Relaxed surfaces of TaFe2Ru9Ga2Al4 (P-1)

Miller indices refer to the conventional cell with roughly a = 7.3 Å, b = 7.3 Å, c = 6.7 Å, alpha = 56.8°, beta = 90.0°, gamma = 120.0°. A slab's termination, or an adsorbate's site, needn't be the most stable one. Unless it was free, the lattice is the bulk crystal's, which may come from another functional.

A (011) slab (16 Al, 8 Fe, 8 Ga, 36 Ru and 4 Ta atoms), relaxed in r2SCAN with the first 28 atoms held:
72
Lattice="7.3455 0 0 -0.0307 11.2205 0 0 0 26.3941" pbc="T T F"
Ru 2.496 0.799 11.051
Ru 6.153 6.409 11.051
Ta 0 0 11.372
Ta 3.657 5.61 11.372
Ru 1.162 4.812 11.694
Ru 4.819 10.422 11.694
Al 6.08 3.999 12.041
Al 2.392 9.609 12.041
Ru 3.656 3.149 12.373
Ru 7.314 8.759 12.373
Ga 1.188 2.39 12.681
Ga 4.845 8.001 12.681
Ru 6.083 1.599 13.049
Ru 2.395 7.209 13.049
Fe 3.681 0.755 13.346
Fe -0.007 6.365 13.346
Ru 1.241 0.014 13.703
Ru 4.899 5.624 13.703
Al 2.443 4.784 13.989
Al 6.101 10.394 13.989
Ru -0.011 3.997 14.32
Ru 3.646 9.607 14.32
Al 4.88 3.21 14.651
Al 1.192 8.82 14.651
Ru 2.425 2.37 14.937
Ru 6.082 7.98 14.937
Fe 7.33 1.629 15.295
Fe 3.642 7.239 15.295
Fe 3.639 3.896 7.614
Fe 7.296 9.507 7.614
Ru 1.267 3.17 7.897
Ru 4.925 8.78 7.897
Al 6.143 2.38 8.14
Al 2.455 7.99 8.14
Ru 3.704 1.638 8.529
Ru 0.016 7.248 8.529
Al 1.231 0.761 8.773
Al 4.888 6.371 8.773
Ru 2.394 5.597 8.973
Ru 6.052 11.207 8.973
Fe 7.306 4.833 9.362
Fe 3.618 10.443 9.362
Ru 4.932 3.991 9.701
Ru 1.244 9.601 9.701
Ga 2.45 3.235 10.106
Ga 6.107 8.845 10.106
Ru 0.005 2.439 10.377
Ru 3.663 8.049 10.377
Al 4.938 1.592 10.741
Al 1.25 7.202 10.741
Ru 4.912 0.801 15.59
Ru 1.224 6.411 15.59
Ga 2.449 0.018 15.951
Ga 6.107 5.628 15.951
Ru 3.658 4.833 16.227
Ru 7.316 10.443 16.227
Al 1.253 3.995 16.496
Al 4.911 9.605 16.496
Ru 6.155 3.234 16.97
Ru 2.467 8.844 16.97
Ta 3.684 2.378 17.29
Ta -0.004 7.988 17.29
Ru 1.217 1.641 17.589
Ru 4.874 7.251 17.589
Al 6.154 0.824 17.829
Al 2.466 6.435 17.829
Ru 0.051 5.463 18.157
Ru 3.709 11.073 18.157
Ga 4.811 4.853 18.528
Ga 1.123 10.463 18.528
Ru 2.291 4.036 18.73
Ru 5.948 9.646 18.73

A (101) slab (24 Al, 12 Fe, 12 Ga, 54 Ru and 6 Ta atoms), relaxed in r2SCAN with the first 44 atoms held:
108
Lattice="7.34 0 0 0.0404 13.4278 0 0 0 29.1814" pbc="T T F"
Fe 3.645 2.715 11.817
Fe 3.665 9.429 11.817
Ru 7.333 5.992 11.871
Ru 7.353 12.706 11.871
Ru 1.224 2.034 12.407
Al 4.872 5.378 12.38
Ru 1.244 8.748 12.407
Al 4.893 12.092 12.38
Al 6.09 1.314 12.927
Ru 2.398 4.658 12.9
Al 6.11 8.028 12.927
Ru 2.418 11.372 12.9
Ru 3.629 0.7 13.436
Ru 3.649 7.414 13.436
Fe 7.317 3.978 13.49
Fe 7.337 10.691 13.49
Ru 4.88 3.325 13.978
Ga 1.225 6.71 14.046
Ru 4.9 10.039 13.978
Ga 1.245 13.424 14.046
Al 2.421 2.684 14.602
Ru 6.141 6.021 14.569
Al 2.441 9.398 14.602
Ru 6.162 12.735 14.569
Ru 7.305 2.001 15.118
Ta 3.645 5.358 15.118
Ru 7.325 8.715 15.118
Ta 3.665 12.072 15.118
Al 4.849 1.318 15.635
Al 4.869 8.032 15.635
Ru 1.149 4.695 15.668
Ru 1.169 11.409 15.668
Ga 6.066 4.006 16.191
Ga 6.086 10.72 16.191
Ru 2.39 0.677 16.259
Ru 2.41 7.391 16.259
Fe 7.293 0.025 16.747
Fe 7.313 6.739 16.747
Ru 3.642 3.302 16.801
Ru 3.662 10.016 16.801
Al 1.181 2.688 17.31
Ru 4.893 6.058 17.337
Al 1.201 9.402 17.31
Ru 4.913 12.772 17.337
Al 1.067 1.359 7.614
Al 1.087 8.073 7.614
Ru 5.106 4.824 7.667
Ru 5.126 11.537 7.667
Ru 6.036 0.506 8.036
Ru 6.056 7.22 8.036
Al 2.481 4.061 8.077
Al 2.501 10.775 8.077
Ru 7.268 3.436 8.506
Ru 7.288 10.15 8.506
Fe 3.595 6.649 8.6
Fe 3.615 13.363 8.6
Ga 4.877 2.612 9.015
Ru 1.178 5.992 9.03
Ga 4.897 9.326 9.015
Ru 1.199 12.706 9.03
Ru 2.469 2.016 9.585
Ru 2.49 8.73 9.585
Al 6.124 5.38 9.797
Al 6.144 12.094 9.797
Ta 7.269 1.358 10.193
Ru 3.686 4.678 10.189
Ta 7.289 8.071 10.193
Ru 3.706 11.392 10.189
Ru 4.793 0.68 10.745
Al 1.207 3.997 10.71
Ru 4.813 7.393 10.745
Al 1.227 10.711 10.71
Ga 2.397 6.689 11.236
Ga 2.417 13.403 11.236
Ru 6.068 3.348 11.324
Ru 6.089 10.062 11.324
Ru 6.08 2.006 17.854
Al 2.433 5.353 17.862
Ru 6.1 8.72 17.854
Al 2.453 12.066 17.862
Fe 3.636 1.295 18.432
Ru 7.33 4.708 18.378
Fe 3.657 8.009 18.432
Ru 7.35 11.422 18.378
Ru 1.202 0.651 18.907
Ru 1.222 7.365 18.907
Ga 4.887 3.991 18.962
Ga 4.908 10.705 18.962
Al 6.1 0.014 19.399
Al 6.121 6.728 19.399
Ru 2.432 3.323 19.542
Ru 2.453 10.037 19.542
Ta 7.298 2.706 20.096
Ru 3.705 6.023 20.077
Ta 7.318 9.42 20.096
Ru 3.725 12.737 20.077
Al 1.29 5.38 20.526
Al 1.31 12.093 20.526
Ru 4.834 1.918 20.618
Ru 4.854 8.632 20.618
Ga 2.358 1.254 21.137
Ru 6.131 4.836 21.07
Ga 2.378 7.968 21.137
Ru 6.151 11.55 21.07
Ru 7.155 0.533 21.546
Fe 3.786 3.991 21.495
Ru 7.175 7.247 21.546
Fe 3.806 10.705 21.495
